Relaxed surfaces of Mg2Au (I4/mcm)

Miller indices refer to the conventional cell with roughly a = 6.5 Å, c = 5.8 Å. A slab's termination, or an adsorbate's site, needn't be the most stable one. Unless it was free, the lattice is the bulk crystal's, which may come from another functional.

A (101) slab (8 Au and 16 Mg atoms), relaxed in r2SCAN:
24
Lattice="5.4093 0 0 -1.4397 5.2142 0 0 0 29.8704" pbc="T T F"
Mg 0.326 2.287 7.2
Au -0.919 4.86 7.517
Mg 3.259 0.09 7.655
Mg 3.369 2.965 9.259
Au 0.684 3.597 9.582
Mg 0.797 0.826 9.973
Mg 3.48 0.043 11.418
Au 2.164 2.484 11.738
Mg -0.551 3.132 12.072
Mg 0.896 0.728 13.53
Au 3.597 1.387 13.881
Mg 2.245 3.815 14.207
Mg -0.455 3.059 15.664
Au 5.041 0.273 15.989
Mg 2.333 0.932 16.341
Mg 2.34 3.742 17.798
Au -0.374 4.39 18.132
Mg -0.251 1.617 18.453
Mg 2.432 0.834 19.898
Au 1.105 3.277 20.288
Mg 3.829 3.909 20.612
Mg -0.03 1.57 22.216
Au 2.709 2.014 22.354
Mg 1.463 4.587 22.67

A (112) slab (10 Au and 20 Mg atoms), relaxed in r2SCAN:
30
Lattice="5.4093 0 0 0 9.2677 0 0 0 25.5093" pbc="T T F"
Mg 0.786 2.317 7.124
Au 1.952 0.099 7.941
Au 1.952 4.535 7.941
Mg 4.75 5.228 7.888
Mg 4.75 8.674 7.888
Mg 3.436 2.317 8.778
Mg 2.234 6.951 9.222
Au 3.561 4.668 10.329
Au 3.561 9.234 10.329
Mg 0.852 0.711 10.359
Mg 0.852 3.923 10.359
Mg 4.93 6.951 11.147
Mg 3.7 2.317 11.91
Au 5.039 4.653 12.755
Mg 2.334 5.342 12.755
Mg 2.334 8.56 12.755
Au 5.039 9.248 12.755
Mg 0.969 2.317 13.599
Mg 5.148 6.951 14.362
Mg 3.817 0.711 15.15
Mg 3.817 3.923 15.15
Au 1.108 4.668 15.18
Au 1.108 9.234 15.18
Mg 2.434 6.951 16.287
Mg 1.233 2.317 16.731
Au 2.716 0.099 17.569
Au 2.716 4.535 17.569
Mg 5.328 5.228 17.622
Mg 5.328 8.674 17.622
Mg 3.883 2.317 18.386

A (111) slab (12 Au and 24 Mg atoms), relaxed in r2SCAN with the first 15 atoms held:
36
Lattice="8.6079 0 0 3.6189 7.8102 0 0 0 24.4462" pbc="T T F"
Mg 2.331 0.611 10.156
Mg 7.647 5.763 10.156
Mg 4.14 5.394 10.725
Au 4.084 2.609 11.047
Au 10.198 6.514 11.047
Mg 10.142 3.729 11.369
Mg 8.332 0.702 11.938
Mg 6.635 3.36 11.938
Mg 4.825 0.333 12.508
Au 2.275 1.453 12.83
Au 8.388 5.358 12.83
Mg 5.838 6.478 13.152
Mg 4.028 3.452 13.721
Mg 10.939 6.109 13.721
Mg 9.129 3.082 14.29
Mg 7.806 7.736 7.183
Au 1.847 1.022 7.621
Au 7.817 5.152 7.621
Mg 5.146 6.036 7.822
Mg 3.463 3.026 8.304
Mg 10.315 5.775 8.304
Mg 8.466 2.658 8.633
Au 5.942 3.753 9.198
Au 12.016 7.719 9.198
Mg 5.904 1.022 9.642
Au 0.449 0.299 14.629
Au 6.574 4.187 14.629
Mg 6.36 1.313 15.153
Mg 2.959 1.065 15.553
Mg 8.324 6.142 15.553
Mg 4.784 5.805 16.086
Au 4.527 3.074 16.361
Au 10.806 6.72 16.361
Mg 2.083 4.08 16.904
Mg 8.775 1.072 17.19
Mg 7.156 3.607 17.19
